Relaxed structures from a DFT study of Si at the coincidence interface of Ir(111) with Ta-terminated WC-type TaN(0001)

They can include metastable forms and reference structures, such as a clean host or a free molecule. Learned potentials proposed many of the starting structures, and made any amorphous part.

A slab (Ir96N39Ta52, net moment 4 μB), relaxed in r2SCAN with the first 42 atoms held:
187
Lattice="10.8748 0 0 -5.4374 9.4178 0 0 0 34.94" pbc="T T F"
N 0.794 2.904 13.614
N 3.691 3.576 13.62
N -1.304 5.081 13.62
N 1.628 5.771 13.597
N 4.528 6.481 13.614
N -0.437 7.926 13.614
N 2.497 8.654 13.62
N 2.89 0.687 13.651
N 5.841 1.395 13.658
N 8.748 2.189 13.658
N 6.608 4.309 13.658
N -3.405 7.219 13.651
N 5.399 9.405 13.651
Ta 4.644 0.145 15.103
Ta 7.623 0.894 15.105
Ta -0.446 1.777 15.103
Ta 2.394 2.377 15.102
Ta 5.282 3.017 15.105
Ta 8.292 3.983 15.105
Ta 0.354 4.648 15.075
Ta 3.237 5.228 15.075
Ta 6.123 5.971 15.103
Ta -1.693 6.804 15.102
Ta 1.293 7.435 15.075
Ta 4.184 8.131 15.102
Ta -3.809 8.91 15.086
Ir 1.628 5.771 17.238
Ir 1.616 1.017 17.322
Ir 0.355 3.316 17.318
Ir 3.124 3.526 17.295
Ir -1.064 5.597 17.295
Ir 4.391 5.895 17.318
Ir 0.139 8.101 17.318
Ir 5.751 8.137 17.322
Ir -2.483 8.158 17.322
Ir 2.824 8.189 17.295
Ir 9.727 0.962 17.374
Ir 4.289 1.16 17.374
Ir 7.18 5.771 17.374
Ir 6.96 1.103 17.509
Ir 8.442 3.304 17.509
Ir 5.795 3.487 17.509
Ta 4.556 0.216 6.506
Ta 7.484 0.942 6.506
Ta -0.464 1.665 6.505
Ta 2.465 2.388 6.504
Ta 5.393 3.113 6.506
Ta 8.319 3.838 6.506
Ta 0.372 4.562 6.5
Ta 3.302 5.287 6.5
Ta 6.229 6.012 6.506
Ta -1.72 6.736 6.504
Ta 1.209 7.462 6.5
Ta 4.138 8.186 6.504
Ta -3.809 8.91 6.507
N 2.883 0.697 7.97
N 5.812 1.423 7.97
N 8.739 2.149 7.97
N 0.792 2.872 7.966
N 3.72 3.595 7.966
N 6.646 4.321 7.971
N -1.302 5.046 7.966
N 1.628 5.77 7.961
N 4.557 6.495 7.966
N -3.393 7.22 7.97
N -0.464 7.944 7.966
N 2.466 8.67 7.966
N 5.394 9.394 7.97
Ta 4.557 0.215 9.36
Ta 7.486 0.942 9.361
Ta -0.463 1.667 9.36
Ta 2.465 2.388 9.357
Ta 5.393 3.112 9.361
Ta 8.318 3.84 9.361
Ta 0.372 4.564 9.351
Ta 3.301 5.286 9.351
Ta 6.227 6.012 9.36
Ta -1.72 6.737 9.357
Ta 1.211 7.462 9.35
Ta 4.139 8.187 9.357
Ta -3.809 8.91 9.362
N 2.886 0.696 10.799
N 5.815 1.421 10.799
N 8.738 2.153 10.799
N 0.792 2.873 10.789
N 3.721 3.59 10.789
N 6.643 4.319 10.8
N -1.307 5.048 10.789
N 1.628 5.771 10.778
N 4.556 6.495 10.789
N -3.395 7.218 10.799
N -0.463 7.943 10.789
N 2.47 8.673 10.789
N 5.394 9.397 10.799
Ta 4.565 0.209 12.232
Ta 7.494 0.944 12.236
Ta -0.461 1.677 12.232
Ta 2.466 2.384 12.226
Ta 5.391 3.104 12.236
Ta 8.312 3.846 12.236
Ta 0.37 4.569 12.212
Ta 3.297 5.282 12.212
Ta 6.218 6.008 12.232
Ta -1.724 6.738 12.226
Ta 1.217 7.461 12.212
Ta 4.142 8.189 12.226
Ta -3.809 8.91 12.234
Ir 0.256 0.256 19.609
Ir 2.977 0.298 19.609
Ir 8.369 0.261 19.647
Ir 1.656 2.651 19.619
Ir 4.362 2.688 19.647
Ir -2.409 4.944 19.648
Ir 0.295 4.964 19.613
Ir 2.992 5.019 19.614
Ir -3.785 7.34 19.609
Ir -1.088 7.306 19.619
Ir 1.597 7.329 19.614
Ir 4.317 7.355 19.619
Ir 5.65 0.263 19.651
Ir -1.049 2.59 19.651
Ir 7.066 2.631 19.712
Ir 5.721 5.042 19.651
Ir 0.288 1.833 21.839
Ir 2.995 1.85 21.842
Ir -1.069 4.181 21.845
Ir 1.645 4.199 21.836
Ir 4.355 4.227 21.845
Ir -2.448 6.549 21.842
Ir 0.261 6.543 21.835
Ir 2.983 6.569 21.835
Ir 5.71 6.578 21.839
Ir -3.808 8.909 21.831
Ir -1.111 8.9 21.84
Ir 1.602 8.902 21.846
Ir 4.342 8.912 21.842
Ir 5.696 1.847 21.86
Ir 8.432 1.835 21.86
Ir 7.074 4.211 21.861
Ir 1.631 1.06 24.075
Ir 4.345 1.055 24.071
Ir 7.065 1.057 24.068
Ir 9.792 1.061 24.071
Ir 0.275 3.415 24.067
Ir 2.99 3.415 24.065
Ir 5.705 3.419 24.069
Ir 8.43 3.415 24.068
Ir -1.09 5.768 24.066
Ir 1.629 5.77 24.056
Ir 4.345 5.775 24.067
Ir 7.063 5.775 24.071
Ir -2.451 8.123 24.076
Ir 0.267 8.12 24.067
Ir 2.987 8.126 24.066
Ir 5.707 8.127 24.075
Ir 0.272 0.276 26.282
Ir 2.989 0.274 26.281
Ir 5.707 0.274 26.278
Ir 8.427 0.276 26.276
Ir -1.087 2.631 26.278
Ir 1.633 2.631 26.278
Ir 4.348 2.629 26.276
Ir 7.067 2.631 26.276
Ir -2.449 4.986 26.276
Ir 0.272 4.984 26.276
Ir 2.988 4.987 26.275
Ir 5.706 4.987 26.278
Ir -3.809 7.34 26.282
Ir -1.09 7.336 26.279
Ir 1.628 7.338 26.276
Ir 4.346 7.342 26.279
Ir 5.708 1.845 28.448
Ir 8.427 1.846 28.448
Ir -1.088 4.199 28.448
Ir 1.633 4.2 28.448
Ir 4.35 4.201 28.448
Ir 7.067 4.2 28.448
Ir 0.269 6.552 28.447
Ir 2.989 6.556 28.447
Ir 1.629 8.909 28.447
Ir 0.272 1.847 28.45
Ir 2.992 1.844 28.451
Ir -2.45 6.553 28.452
Ir 5.706 6.554 28.451
Ir -3.808 8.91 28.454
Ir -1.088 8.907 28.45
Ir 4.349 8.912 28.452
